Relaxed point defects in La4Y2O6P3Cu3 (Cmc21)

Each is one defect in a periodic cell, named by the atoms that it adds and removes. Nearby atoms may have rearranged, and its site needn't be the most stable one. Unless it was free, the lattice is the bulk crystal's, which may come from another functional.

La in place of one O atom (Cu18La25O35P18Y12, charge +2, atomic moments summing to 0.7 μB), relaxed in r2SCAN:
108
Lattice="5.9707 10.3412 0 5.9707 -10.3412 0 0 0 -14.8835" pbc="T T T"
La 5.973 -3.656 -14.35
O 3.871 -2.375 -13.86
O 8.072 -2.375 -13.859
O 2.113 1.064 -13.861
O 9.826 1.065 -13.861
O 5.97 1.337 -13.869
O 4.027 4.477 -13.876
O 7.913 4.477 -13.88
O 5.97 8.145 -13.856
Y 1.989 -1.164 -13.361
Y 9.954 -1.164 -13.362
La 5.97 -8.201 -13.259
Y 3.977 2.287 -13.336
Y 7.965 2.287 -13.337
La 5.972 5.742 -13.263
Y 3.562 -4.672 -13.079
Y 8.38 -4.672 -13.072
La 5.973 -0.886 -13.142
Cu 5.97 -5.692 -11.792
P 5.971 -3.446 -11.189
Cu 3.969 -2.294 -11.216
Cu 7.978 -2.293 -11.213
Cu 2.008 1.149 -11.187
Cu 9.938 1.148 -11.186
Cu 5.974 8.063 -11.179
P 3.984 -6.881 -11.126
P 7.954 -6.876 -11.125
P 3.964 0.019 -11.077
P 7.977 0.019 -11.073
P 4.001 6.904 -11.091
P 7.941 6.903 -11.093
P 5.97 10.332 -11.104
Cu 5.973 1.18 -11.04
P 5.971 3.432 -11.026
Cu 4.015 4.551 -11.034
Cu 7.931 4.55 -11.038
La 5.972 -8.036 -8.912
La 3.995 -4.601 -8.892
La 7.951 -4.6 -8.891
La 5.973 -1.181 -8.86
La 2.007 -1.141 -8.864
La 9.941 -1.14 -8.861
La 3.955 2.295 -8.84
La 7.988 2.294 -8.84
La 5.974 5.728 -8.826
O 5.972 -5.738 -8.212
O 3.983 -2.313 -8.175
O 7.961 -2.312 -8.173
O 1.971 1.142 -8.167
O 5.971 1.12 -8.186
O 9.973 1.144 -8.165
O 3.961 4.607 -8.166
O 7.985 4.605 -8.165
O 5.973 8.044 -8.189
O 5.973 -8.14 -6.406
O 3.897 -4.546 -6.383
O 8.047 -4.547 -6.384
O 5.972 -1.279 -6.396
O 2.093 -1.107 -6.401
O 9.852 -1.106 -6.399
O 3.89 2.344 -6.404
O 8.052 2.342 -6.403
O 5.974 5.618 -6.401
Y 3.983 -2.305 -5.909
Y 7.961 -2.306 -5.909
Y 1.982 1.145 -5.907
Y 9.961 1.145 -5.906
Y 3.979 4.588 -5.896
Y 7.965 4.587 -5.896
La 5.972 -5.751 -5.842
La 5.97 1.138 -5.822
La 5.973 8.035 -5.824
Cu 5.97 -8.084 -3.842
Cu 3.96 -4.593 -3.813
Cu 7.979 -4.593 -3.81
Cu 5.969 -1.17 -3.764
Cu 2 -1.145 -3.807
Cu 9.939 -1.145 -3.808
Cu 3.977 2.298 -3.773
Cu 7.962 2.297 -3.776
P 3.978 -0.007 -3.664
P 7.965 -0.007 -3.665
P 2.013 3.42 -3.7
P 5.972 3.444 -3.652
P 9.93 3.419 -3.703
Cu 5.969 5.722 -3.747
P 3.983 6.874 -3.661
P 7.961 6.876 -3.659
P 5.972 10.332 -3.691
P 5.973 -3.451 -3.624
La 5.965 -5.88 -1.714
La 3.888 -2.251 -1.56
La 8.052 -2.25 -1.561
La 2.006 1.142 -1.45
La 9.932 1.144 -1.451
La 5.968 1.16 -1.452
La 3.95 4.585 -1.441
La 7.986 4.582 -1.445
La 5.968 8.046 -1.446
O 5.971 5.739 -0.771
O 5.971 -8.043 -0.737
O 5.975 -1.199 -0.697
O 1.977 -1.147 -0.744
O 9.963 -1.144 -0.744
O 3.971 2.286 -0.74
O 7.968 2.283 -0.741
O 4.07 -4.68 -0.574
O 7.867 -4.68 -0.571

La in place of one O atom (Cu18La25O35P18Y12, charge +4, atomic moments summing to 0.5 μB), relaxed in r2SCAN:
108
Lattice="5.9707 10.3412 0 5.9707 -10.3412 0 0 0 -14.8835" pbc="T T T"
La 5.973 -3.479 -14.365
O 3.852 -2.407 -13.878
O 8.092 -2.408 -13.874
O 2.097 1.063 -13.864
O 9.842 1.064 -13.861
O 5.97 1.344 -13.862
O 4.018 4.502 -13.879
O 7.925 4.502 -13.88
O 5.97 8.147 -13.871
Y 1.983 -1.167 -13.374
Y 9.961 -1.167 -13.373
La 5.971 -8.208 -13.266
Y 3.964 2.301 -13.343
Y 7.977 2.302 -13.343
La 5.972 5.754 -13.274
Y 3.574 -4.679 -13.061
Y 8.371 -4.681 -13.058
La 5.972 -0.801 -13.09
Cu 5.97 -5.714 -11.543
P 5.968 -3.451 -11.265
P 3.975 -6.884 -11.167
P 7.964 -6.882 -11.173
Cu 3.972 -2.29 -11.218
Cu 7.973 -2.293 -11.219
Cu 2.005 1.143 -11.19
Cu 9.939 1.141 -11.19
Cu 5.973 8.062 -11.174
P 3.964 0.023 -11.087
P 7.975 0.022 -11.083
P 3.998 6.907 -11.098
P 7.943 6.907 -11.1
P 5.97 10.331 -11.115
Cu 5.973 1.196 -11.016
P 5.971 3.44 -11.022
Cu 4.017 4.555 -11.03
Cu 7.928 4.556 -11.032
La 5.972 -8.05 -8.892
La 3.978 -4.591 -8.865
La 7.966 -4.591 -8.864
La 2 -1.14 -8.858
La 9.943 -1.139 -8.858
La 5.973 -1.176 -8.843
La 3.96 2.293 -8.832
La 7.985 2.293 -8.833
La 5.973 5.726 -8.821
O 5.971 -5.733 -8.23
O 3.989 -2.31 -8.181
O 7.954 -2.311 -8.18
O 1.968 1.147 -8.172
O 5.971 1.111 -8.196
O 9.975 1.148 -8.171
O 3.951 4.603 -8.169
O 7.993 4.603 -8.169
O 5.971 8.046 -8.193
O 5.972 -8.135 -6.398
O 3.896 -4.54 -6.379
O 8.048 -4.541 -6.379
O 5.972 -1.281 -6.373
O 2.095 -1.107 -6.393
O 9.848 -1.107 -6.393
O 3.902 2.339 -6.406
O 8.041 2.338 -6.405
O 5.972 5.609 -6.401
La 5.971 -5.748 -5.854
Y 3.977 -2.303 -5.909
Y 7.966 -2.305 -5.908
Y 1.987 1.147 -5.907
Y 9.956 1.147 -5.906
Y 3.981 4.582 -5.893
Y 7.962 4.582 -5.893
La 5.971 1.142 -5.822
La 5.971 8.03 -5.827
Cu 5.97 -8.086 -3.885
Cu 3.956 -4.595 -3.819
Cu 7.983 -4.595 -3.818
Cu 5.97 -1.178 -3.8
Cu 1.997 -1.143 -3.836
Cu 9.942 -1.144 -3.834
Cu 3.983 2.293 -3.771
Cu 7.956 2.293 -3.772
P 3.981 -0.009 -3.651
P 7.964 -0.008 -3.652
P 2.024 3.415 -3.719
P 9.92 3.414 -3.72
Cu 5.97 5.718 -3.744
P 3.987 6.87 -3.654
P 7.958 6.871 -3.652
P 5.972 10.334 -3.696
P 5.973 -3.459 -3.598
P 5.972 3.442 -3.626
La 5.969 -5.917 -1.78
La 3.857 -2.231 -1.621
La 8.083 -2.231 -1.622
La 2.005 1.14 -1.459
La 9.935 1.143 -1.457
La 5.968 1.158 -1.458
La 5.968 8.047 -1.461
La 3.953 4.576 -1.438
La 7.989 4.574 -1.439
O 1.984 -1.15 -0.757
O 9.957 -1.147 -0.757
O 5.971 5.735 -0.776
O 5.972 -8.035 -0.73
O 5.975 -1.25 -0.664
O 3.972 2.293 -0.735
O 7.968 2.291 -0.735
O 4.211 -4.761 -0.499
O 7.73 -4.762 -0.496

La in place of one O atom (Cu18La25O35P18Y12, charge -2, atomic moments summing to 0.2 μB), loosely relaxed in r2SCAN:
108
Lattice="5.9707 10.3412 0 5.9707 -10.3412 0 0 0 -14.8835" pbc="T T T"
La 5.979 -3.696 -14.41
O 5.972 1.311 -13.855
O 4.07 4.37 -13.879
O 7.872 4.368 -13.887
O 3.926 -2.327 -13.782
O 8.019 -2.323 -13.757
O 2.102 1.086 -13.841
O 9.838 1.085 -13.844
O 5.977 8.236 -13.835
Y 2.005 -1.188 -13.371
Y 9.945 -1.19 -13.367
La 5.971 -8.151 -13.269
Y 3.985 2.26 -13.338
Y 7.959 2.26 -13.34
La 5.976 5.809 -13.296
Y 3.466 -4.598 -13.164
Y 8.481 -4.594 -13.153
La 5.972 -0.928 -13.133
Cu 5.969 -5.633 -11.825
Cu 3.966 -2.29 -11.211
Cu 7.983 -2.289 -11.226
Cu 2.009 1.173 -11.194
Cu 9.937 1.17 -11.195
Cu 5.977 8.089 -11.17
P 5.971 -10.323 -11.077
P 3.987 -6.852 -11.107
P 7.951 -6.846 -11.106
P 5.971 -3.432 -11.082
P 3.962 0.029 -11.052
Cu 5.973 1.185 -11.05
Cu 4.017 4.565 -11.058
Cu 7.929 4.563 -11.064
P 7.979 0.029 -11.049
P 5.97 3.443 -11.001
P 4.013 6.921 -11.039
P 7.932 6.918 -11.04
La 5.974 -8.028 -8.928
La 4.003 -4.588 -8.923
La 7.943 -4.591 -8.92
La 5.976 -1.194 -8.873
La 2.001 -1.135 -8.865
La 9.941 -1.134 -8.865
La 3.958 2.309 -8.853
La 7.985 2.306 -8.855
La 5.976 5.734 -8.843
O 5.97 -5.745 -8.208
O 3.973 -2.291 -8.161
O 7.971 -2.3 -8.153
O 5.97 1.133 -8.186
O 1.977 1.15 -8.159
O 9.969 1.153 -8.16
O 3.971 4.603 -8.156
O 7.972 4.599 -8.159
O 5.97 8.053 -8.169
O 5.972 -8.154 -6.424
O 3.883 -4.547 -6.429
O 8.06 -4.55 -6.407
O 5.971 -1.257 -6.425
O 2.087 -1.097 -6.412
O 9.856 -1.097 -6.412
O 3.888 2.339 -6.417
O 8.055 2.338 -6.418
O 5.973 5.629 -6.411
Y 3.99 -2.308 -5.906
Y 7.949 -2.305 -5.898
Y 1.98 1.147 -5.903
Y 9.96 1.146 -5.904
Y 3.981 4.588 -5.898
Y 7.962 4.589 -5.903
La 5.966 -5.736 -5.845
La 5.969 1.138 -5.825
La 5.97 8.04 -5.811
Cu 5.968 -8.081 -3.817
Cu 3.952 -4.603 -3.798
Cu 7.984 -4.601 -3.819
Cu 2.001 -1.158 -3.757
Cu 9.94 -1.156 -3.756
Cu 3.976 2.284 -3.764
Cu 7.961 2.282 -3.764
P 5.97 -3.45 -3.733
Cu 5.969 -1.179 -3.729
P 3.978 -0.027 -3.687
P 7.965 -0.027 -3.687
P 2.017 3.414 -3.739
P 5.972 3.433 -3.698
P 9.924 3.412 -3.745
Cu 5.969 5.711 -3.741
P 3.984 6.867 -3.685
P 7.959 6.867 -3.687
P 5.973 10.327 -3.691
La 5.963 -5.807 -1.752
La 3.905 -2.338 -1.515
La 8.029 -2.334 -1.522
La 2.002 1.148 -1.439
La 5.966 1.109 -1.448
La 9.939 1.144 -1.442
La 3.947 4.583 -1.415
La 7.982 4.587 -1.416
La 5.972 8.009 -1.39
O 3.985 2.227 -0.757
O 7.956 2.226 -0.762
O 5.967 5.669 -0.819
O 5.969 -8.04 -0.735
O 5.981 -1.193 -0.676
O 1.993 -1.093 -0.742
O 9.946 -1.098 -0.741
O 4.027 -4.762 -0.562
O 7.92 -4.747 -0.56

La in place of one O atom (Cu18La25O35P18Y12, charge -4, atomic moments summing to 0.7 μB), loosely relaxed in r2SCAN:
108
Lattice="5.9707 10.3412 0 5.9707 -10.3412 0 0 0 -14.8835" pbc="T T T"
La 5.994 -3.697 -14.428
O 5.971 1.304 -13.876
O 7.862 4.346 -13.898
O 4.068 4.36 -13.887
O 2.104 1.094 -13.834
O 9.837 1.095 -13.84
O 5.936 8.189 -13.822
O 3.935 -2.326 -13.743
O 8.061 -2.346 -13.711
Y 1.998 -1.206 -13.386
Y 9.941 -1.164 -13.363
Y 3.997 2.248 -13.353
Y 7.947 2.253 -13.363
La 5.978 -8.129 -13.278
La 5.989 5.825 -13.288
Y 3.441 -4.568 -13.185
Y 8.479 -4.622 -13.15
La 5.973 -0.953 -13.142
Cu 5.966 -5.612 -11.799
Cu 3.963 -2.287 -11.216
Cu 7.989 -2.29 -11.241
Cu 2.007 1.171 -11.201
Cu 9.938 1.181 -11.198
Cu 5.971 8.091 -11.166
P 5.968 -10.32 -11.083
P 7.954 -6.851 -11.094
P 3.987 -6.846 -11.096
P 3.962 0.033 -11.056
P 7.981 0.036 -11.052
Cu 5.973 1.184 -11.057
Cu 7.93 4.563 -11.058
P 5.973 -3.419 -11.021
P 5.974 3.44 -11.005
Cu 4.022 4.557 -11.046
P 4.014 6.913 -11.01
P 7.926 6.92 -11.013
La 5.975 -8.018 -8.929
La 4.001 -4.578 -8.935
La 7.946 -4.585 -8.924
La 5.977 -1.19 -8.87
La 2.004 -1.136 -8.871
La 9.933 -1.133 -8.868
La 3.957 2.307 -8.851
La 7.985 2.307 -8.853
La 5.979 5.75 -8.849
O 5.969 -5.747 -8.207
O 3.973 -2.271 -8.16
O 7.971 -2.286 -8.154
O 5.965 1.145 -8.18
O 1.978 1.156 -8.16
O 9.972 1.161 -8.162
O 3.975 4.595 -8.156
O 7.963 4.59 -8.156
O 5.966 8.062 -8.17
O 3.881 -4.544 -6.47
O 5.972 -8.15 -6.439
O 8.059 -4.546 -6.434
O 5.97 -1.258 -6.429
O 2.084 -1.095 -6.422
O 9.856 -1.097 -6.42
O 3.887 2.34 -6.416
O 8.056 2.339 -6.421
O 5.972 5.634 -6.415
Y 3.988 -2.315 -5.904
Y 7.951 -2.305 -5.898
Y 1.976 1.149 -5.902
Y 9.96 1.151 -5.901
Y 3.974 4.596 -5.901
Y 7.971 4.597 -5.9
La 5.953 -5.722 -5.845
La 5.969 1.141 -5.819
La 5.97 8.041 -5.813
Cu 5.965 -8.076 -3.803
Cu 7.981 -4.601 -3.785
P 5.965 -3.442 -3.773
Cu 9.944 -1.157 -3.752
Cu 3.977 2.283 -3.767
Cu 7.963 2.285 -3.76
P 2.018 3.415 -3.756
P 9.918 3.416 -3.76
Cu 3.95 -4.602 -3.712
Cu 2 -1.16 -3.749
Cu 5.97 -1.173 -3.736
P 0.005 -0.009 -3.702
P 3.978 -0.028 -3.69
P 7.966 -0.021 -3.704
P 5.974 3.429 -3.689
Cu 5.968 5.705 -3.742
P 3.987 6.863 -3.712
P 7.955 6.867 -3.723
La 5.957 -5.781 -1.78
La 8.004 -2.327 -1.579
La 3.905 -2.355 -1.546
La 5.963 1.09 -1.461
La 9.933 1.14 -1.45
La 2.004 1.146 -1.439
La 3.936 4.565 -1.428
La 7.998 4.614 -1.417
La 5.991 8.008 -1.398
O 3.992 2.214 -0.76
O 7.969 2.209 -0.77
O 5.913 5.718 -0.807
O 5.966 -8.076 -0.721
O 1.942 -1.08 -0.733
O 9.974 -1.122 -0.726
O 6.006 -1.275 -0.648
O 4.065 -4.798 -0.486
O 7.975 -4.725 -0.514

La in place of one P atom (Cu18La25O36P17Y12, charge +2, atomic moments summing to 1.2 μB), loosely relaxed in r2SCAN:
108
Lattice="5.9707 10.3412 0 5.9707 -10.3412 0 0 0 -14.8835" pbc="T T T"
O 5.967 -5.64 -13.864
O 3.912 -2.351 -13.855
O 8.044 -2.356 -13.869
O 9.9 1.063 -13.904
O 6.076 1.345 -13.86
O 3.874 4.564 -13.869
O 8.059 4.583 -13.915
O 5.976 8.143 -13.86
O 2.086 1.115 -13.843
Y 8.152 2.397 -13.541
Y 3.982 -4.595 -13.371
Y 7.948 -4.6 -13.365
Y 1.992 -1.159 -13.35
Y 9.97 -1.179 -13.379
Y 3.957 2.364 -13.424
La 5.964 -8.041 -13.305
La 5.998 -1.209 -13.345
La 5.966 5.763 -13.288
Cu 6.388 1.438 -11.815
Cu 1.969 1.182 -11.274
Cu 5.938 -5.768 -11.186
Cu 3.99 -2.361 -11.215
Cu 7.965 -2.342 -11.214
Cu 9.891 1.105 -11.217
P 9.906 3.426 -11.158
Cu 7.916 4.547 -11.194
Cu 3.92 4.634 -11.217
Cu 5.978 8.044 -11.181
P 7.956 -6.88 -11.084
P 5.977 -3.491 -11.1
P 9.947 -3.424 -11.097
P 7.9 -0.061 -11.065
P 7.966 6.879 -11.112
P 5.971 10.325 -11.111
P 5.857 3.455 -11.034
La 4.523 0.329 -10.426
La 5.915 -8.089 -8.869
La 3.927 -4.657 -8.859
La 7.944 -4.591 -8.868
La 7.868 2.249 -8.903
La 5.978 5.75 -8.855
La 1.981 -1.176 -8.837
La 9.958 -1.146 -8.847
La 6.063 -1.44 -8.651
La 3.803 2.564 -8.626
O 5.783 1.054 -8.296
O 5.96 -5.77 -8.2
O 9.889 1.146 -8.185
O 7.926 4.544 -8.174
O 5.997 8.059 -8.181
O 3.951 -2.386 -8.104
O 8.047 -2.357 -8.067
O 1.951 1.152 -8.13
O 3.969 4.735 -8.056
O 7.95 2.285 -6.454
O 5.926 -8.178 -6.413
O 3.852 -4.598 -6.393
O 2.075 -1.108 -6.391
O 9.879 -1.089 -6.389
O 5.995 5.656 -6.382
O 8.01 -4.562 -6.345
O 5.988 -1.337 -6.334
O 3.832 2.42 -6.315
Y 9.905 1.148 -5.903
Y 7.932 4.551 -5.895
La 5.95 -5.767 -5.813
Y 3.938 -2.354 -5.839
Y 8.008 -2.337 -5.788
Y 1.929 1.129 -5.849
La 5.927 1.12 -5.823
Y 3.973 4.68 -5.778
La 5.975 8.044 -5.797
Cu 5.955 -8.059 -3.762
Cu 3.954 -4.607 -3.785
Cu 7.951 -4.597 -3.755
Cu 5.959 -1.172 -3.776
Cu 2.007 -1.138 -3.761
Cu 9.943 -1.134 -3.778
Cu 3.951 2.31 -3.8
Cu 7.954 2.293 -3.776
Cu 5.979 5.738 -3.757
P 5.953 -3.455 -3.65
P 9.943 -3.453 -3.675
P 1.999 -3.445 -3.665
P 0.01 0.001 -3.674
P 3.977 -0.002 -3.674
P 7.956 -0.013 -3.686
P 5.964 3.448 -3.686
P 9.928 3.425 -3.702
P 7.947 -6.905 -3.641
La 5.965 -5.726 -1.462
La 3.97 -2.296 -1.467
La 7.973 -2.31 -1.483
La 2.008 1.142 -1.465
La 9.979 1.113 -1.522
La 5.991 1.187 -1.485
La 3.956 4.597 -1.474
La 7.976 4.632 -1.517
La 5.979 8.065 -1.452
O 5.977 -8.047 -0.774
O 5.984 -1.121 -0.777
O 4 2.296 -0.755
O 8.031 2.325 -0.836
O 5.959 5.753 -0.773
O 3.986 -4.579 -0.746
O 7.952 -4.593 -0.742
O 9.951 -1.176 -0.748
O 1.996 -1.146 -0.728

La in place of one P atom (Cu18La25O36P17Y12, charge +4), loosely relaxed in r2SCAN:
108
Lattice="5.9707 10.3412 0 5.9707 -10.3412 0 0 0 -14.8835" pbc="T T T"
O 5.975 -5.665 -13.853
O 8.055 -2.364 -13.856
O 9.889 1.072 -13.882
O 3.883 4.593 -13.879
O 8.066 4.553 -13.881
O 5.966 8.127 -13.858
O 3.907 -2.368 -13.847
O 2.184 1.063 -13.672
O 5.997 1.28 -13.748
Y 3.994 2.439 -13.457
Y 8.103 2.365 -13.504
Y 3.989 -4.604 -13.366
Y 7.951 -4.594 -13.376
Y 1.976 -1.23 -13.367
Y 9.966 -1.186 -13.388
La 5.918 -8.022 -13.347
La 6.012 -1.248 -13.346
La 5.983 5.757 -13.3
Cu 6.37 1.35 -11.665
Cu 1.777 1.247 -11.396
Cu 5.965 -5.781 -11.168
Cu 7.979 -2.366 -11.215
Cu 3.99 -2.242 -11.21
Cu 9.906 1.1 -11.21
Cu 7.941 4.537 -11.197
Cu 3.953 4.622 -11.203
Cu 5.979 8.008 -11.186
P 2.017 -3.465 -11.103
P 5.97 -3.492 -11.101
P 2.045 3.443 -11.053
P 9.933 3.41 -11.132
P 3.985 6.896 -11.089
P 5.968 10.273 -11.077
P 7.939 -0.091 -11.042
P 5.871 3.431 -11.044
La 4.216 0.537 -10.389
La 5.967 -8.109 -8.855
La 3.951 -4.659 -8.854
La 7.903 2.247 -8.895
La 7.94 -4.556 -8.833
La 1.933 -1.256 -8.773
La 9.947 -1.153 -8.818
La 6.016 5.768 -8.837
La 6.073 -1.388 -8.719
La 3.828 2.733 -8.481
O 5.558 1.01 -8.402
O 5.982 -5.793 -8.199
O 2.148 1.093 -8.217
O 9.913 1.162 -8.183
O 7.948 4.521 -8.178
O 3.982 -2.328 -8.15
O 8.014 -2.335 -8.074
O 5.966 8.043 -8.148
O 3.991 4.889 -7.985
O 6.007 -8.233 -6.453
O 7.913 2.245 -6.486
O 3.87 -4.577 -6.416
O 5.992 -1.298 -6.381
O 2.067 -1.13 -6.387
O 9.869 -1.082 -6.383
O 6.042 5.662 -6.354
O 7.988 -4.536 -6.323
O 3.835 2.491 -6.244
Y 3.965 -2.346 -5.854
Y 9.922 1.143 -5.903
Y 7.949 4.55 -5.891
La 5.967 -5.773 -5.808
Y 7.981 -2.311 -5.784
Y 1.966 1.102 -5.835
La 5.919 1.107 -5.803
La 5.971 8.038 -5.753
Y 3.989 4.757 -5.7
Cu 3.96 -4.616 -3.781
Cu 9.939 -1.122 -3.766
Cu 3.952 2.32 -3.8
Cu 7.955 2.291 -3.766
Cu 5.963 -8.061 -3.744
Cu 7.943 -4.583 -3.744
P 5.947 -3.448 -3.653
P 9.945 -3.44 -3.657
Cu 5.952 -1.167 -3.749
Cu 2.01 -1.146 -3.746
P 0.016 0.005 -3.661
P 3.972 0 -3.677
P 7.95 -0.01 -3.679
P 5.973 3.447 -3.666
P 9.931 3.413 -3.726
Cu 5.997 5.741 -3.728
P 7.946 -6.9 -3.616
P 2.014 -3.449 -3.647
La 5.972 -5.726 -1.468
La 3.965 -2.317 -1.459
La 7.972 -2.307 -1.477
La 2.024 1.133 -1.463
La 9.959 1.109 -1.513
La 5.975 1.166 -1.482
La 3.961 4.619 -1.492
La 7.977 4.615 -1.497
La 5.98 8.057 -1.456
O 5.997 -8.073 -0.769
O 5.977 -1.132 -0.777
O 7.982 2.292 -0.794
O 5.976 5.746 -0.772
O 3.991 -4.601 -0.735
O 7.947 -4.59 -0.741
O 9.952 -1.17 -0.746
O 1.992 -1.136 -0.717
O 3.997 2.309 -0.744

La in place of one P atom (Cu18La25O36P17Y12, charge -2), loosely relaxed in r2SCAN:
108
Lattice="5.9707 10.3412 0 5.9707 -10.3412 0 0 0 -14.8835" pbc="T T T"
O 3.83 -2.441 -14.011
O 6.022 1.347 -14.012
O 5.966 -5.624 -13.885
O 8.052 -2.35 -13.882
O 2.037 1.122 -13.91
O 9.844 1.094 -13.874
O 3.873 4.577 -13.868
O 8.025 4.563 -13.907
O 5.935 8.153 -13.868
Y 3.97 -4.646 -13.435
Y 1.99 -1.14 -13.367
Y 3.972 2.29 -13.358
Y 7.993 2.336 -13.429
La 5.972 -8.04 -13.263
Y 7.941 -4.577 -13.344
La 5.91 -1.111 -13.319
Y 9.925 -1.143 -13.345
La 5.939 5.767 -13.274
Cu 3.816 -2.69 -11.346
Cu 6.209 1.472 -11.339
Cu 5.937 -5.693 -11.178
Cu 7.893 -2.254 -11.158
Cu 2.026 1.139 -11.212
Cu 9.895 1.158 -11.198
P 9.909 3.479 -11.159
Cu 3.905 4.642 -11.194
Cu 7.952 4.607 -11.189
Cu 5.891 8.087 -11.174
P 7.923 -6.858 -11.13
P 5.914 -3.393 -11.089
P 9.868 -3.395 -11.097
P 7.895 0.032 -11.098
P 11.903 0.02 -11.122
P 5.928 3.592 -11.072
P 7.806 6.869 -11.055
La 4.439 -0.269 -10.66
La 5.972 -8.063 -8.874
La 7.98 -4.634 -8.856
La 2.11 -1.105 -8.914
La 3.998 2.181 -8.943
La 7.964 2.323 -8.852
La 3.941 -4.578 -8.844
La 9.969 -1.126 -8.85
La 5.948 5.729 -8.845
La 6.071 -1.236 -8.567
O 5.954 -5.74 -8.176
O 5.97 8.063 -8.171
O 1.886 1.209 -8.105
O 9.946 1.165 -8.142
O 3.963 4.569 -8.145
O 7.943 4.61 -8.117
O 4.024 -2.427 -7.985
O 8.08 -2.372 -8.039
O 6.128 1.184 -8.018
O 5.941 -8.127 -6.36
O 8.054 -4.594 -6.353
O 2.093 -1.094 -6.375
O 9.893 -1.074 -6.361
O 3.89 2.33 -6.378
O 5.953 5.638 -6.379
O 3.881 -4.605 -6.317
O 8.104 2.386 -6.333
O 6.038 -1.322 -6.231
Y 1.991 1.152 -5.906
Y 9.958 1.167 -5.873
Y 3.979 4.558 -5.905
Y 7.953 4.596 -5.864
La 5.961 -5.756 -5.808
Y 3.963 -2.325 -5.813
Y 8.044 -2.348 -5.8
La 5.977 1.171 -5.765
La 5.995 8.059 -5.834
Cu 5.977 -8.059 -3.764
Cu 3.965 -4.596 -3.771
Cu 7.98 -4.602 -3.762
Cu 5.984 -1.172 -3.774
Cu 2 -1.132 -3.762
Cu 9.952 -1.133 -3.76
Cu 3.96 2.306 -3.763
Cu 7.982 2.313 -3.773
Cu 5.958 5.743 -3.774
P 9.948 -3.448 -3.656
P 0.008 0.006 -3.659
P 1.998 3.437 -3.653
P 5.967 3.463 -3.664
P 7.96 6.893 -3.667
P 3.988 -6.904 -3.639
P 5.98 -3.459 -3.627
P 3.98 -0.009 -3.648
P 7.981 -0.005 -3.633
La 5.977 -5.741 -1.461
La 3.956 -2.314 -1.476
La 1.998 1.148 -1.45
La 9.95 1.146 -1.46
La 5.974 1.185 -1.473
La 7.96 4.6 -1.489
La 7.964 -2.299 -1.437
La 3.956 4.599 -1.437
La 5.957 8.069 -1.436
O 5.96 -8.039 -0.757
O 3.98 -4.654 -0.796
O 1.965 -1.139 -0.765
O 5.956 -1.137 -0.772
O 3.96 2.314 -0.763
O 8.01 2.329 -0.792
O 5.957 5.758 -0.773
O 7.955 -4.591 -0.734
O 9.943 -1.145 -0.732

La in place of one P atom (Cu18La25O36P17Y12, charge -4), loosely relaxed in r2SCAN:
108
Lattice="5.9707 10.3412 0 5.9707 -10.3412 0 0 0 -14.8835" pbc="T T T"
O 3.79 -2.534 -14.025
O 6.079 1.418 -14.024
O 5.977 -5.632 -13.895
O 8.118 -2.384 -13.895
O 9.854 1.094 -13.88
O 1.94 1.179 -13.923
O 8.025 4.557 -13.905
O 5.924 8.137 -13.855
O 3.88 4.598 -13.849
Y 3.975 -4.67 -13.436
Y 2.067 -1.102 -13.386
Y 3.981 2.197 -13.371
Y 8.006 2.335 -13.422
La 5.964 -8.034 -13.272
Y 7.949 -4.58 -13.342
La 5.877 -1.1 -13.325
Y 9.939 -1.146 -13.345
La 5.944 5.766 -13.263
Cu 3.836 -2.729 -11.327
Cu 6.239 1.472 -11.29
Cu 5.945 -5.71 -11.161
Cu 7.879 -2.244 -11.181
Cu 2.009 1.152 -11.182
Cu 9.908 1.162 -11.192
Cu 3.907 4.636 -11.2
Cu 7.945 4.605 -11.162
Cu 5.903 8.087 -11.178
P 7.923 -6.862 -11.103
P 5.93 -3.423 -11.096
P 9.869 -3.393 -11.082
P 7.923 0.035 -11.099
P 11.905 0.021 -11.105
P 9.909 3.479 -11.149
P 5.931 3.586 -11.05
P 7.819 6.864 -11.034
La 4.433 -0.285 -10.836
La 5.976 -8.064 -8.875
La 7.972 -4.615 -8.863
La 2.109 -1.117 -8.906
La 9.95 -1.125 -8.855
La 4.005 2.202 -8.928
La 7.963 2.329 -8.853
La 5.942 5.736 -8.85
La 3.939 -4.58 -8.849
La 6.022 -1.194 -8.651
O 5.949 -5.743 -8.166
O 5.942 8.058 -8.154
O 1.89 1.209 -8.094
O 9.948 1.171 -8.136
O 3.957 4.602 -8.124
O 7.947 4.609 -8.099
O 4.014 -2.429 -7.987
O 8.054 -2.354 -8.045
O 6.11 1.222 -8.011
O 5.944 -8.129 -6.364
O 8.033 -4.582 -6.351
O 2.087 -1.097 -6.376
O 9.877 -1.067 -6.361
O 3.883 2.343 -6.362
O 5.964 5.632 -6.366
O 3.883 -4.6 -6.316
O 6.018 -1.303 -6.266
O 8.103 2.384 -6.333
Y 1.989 1.151 -5.9
Y 9.954 1.172 -5.871
Y 3.973 4.577 -5.899
Y 7.957 4.595 -5.857
La 5.953 -5.755 -5.806
Y 3.971 -2.314 -5.82
Y 8.011 -2.327 -5.822
La 5.971 1.166 -5.766
La 5.984 8.058 -5.831
Cu 3.965 -4.588 -3.754
Cu 7.978 -4.598 -3.77
Cu 5.98 -1.168 -3.75
Cu 1.998 -1.135 -3.757
Cu 9.949 -1.136 -3.768
Cu 3.959 2.309 -3.766
Cu 5.963 5.74 -3.773
Cu 5.978 -8.06 -3.746
P 1.99 -3.445 -3.665
P 0.009 0.004 -3.67
Cu 7.971 2.308 -3.75
P 1.998 3.439 -3.658
P 9.954 3.437 -3.654
P 5.964 3.459 -3.659
P 3.979 6.89 -3.677
P 5.979 -3.453 -3.642
P 3.976 -0.008 -3.647
P 7.978 -0.006 -3.644
La 5.978 -5.745 -1.466
La 9.949 1.148 -1.462
La 7.965 4.595 -1.483
La 3.961 -2.271 -1.442
La 7.992 -2.311 -1.432
La 2.025 1.137 -1.428
La 5.936 1.153 -1.438
La 3.959 4.603 -1.419
La 5.958 8.06 -1.423
O 5.944 -8.032 -0.782
O 3.987 -4.682 -0.811
O 1.908 -1.166 -0.771
O 6.051 -1.207 -0.795
O 8.032 2.334 -0.803
O 3.957 2.373 -0.765
O 5.968 5.75 -0.769
O 7.95 -4.609 -0.739
O 9.963 -1.131 -0.738
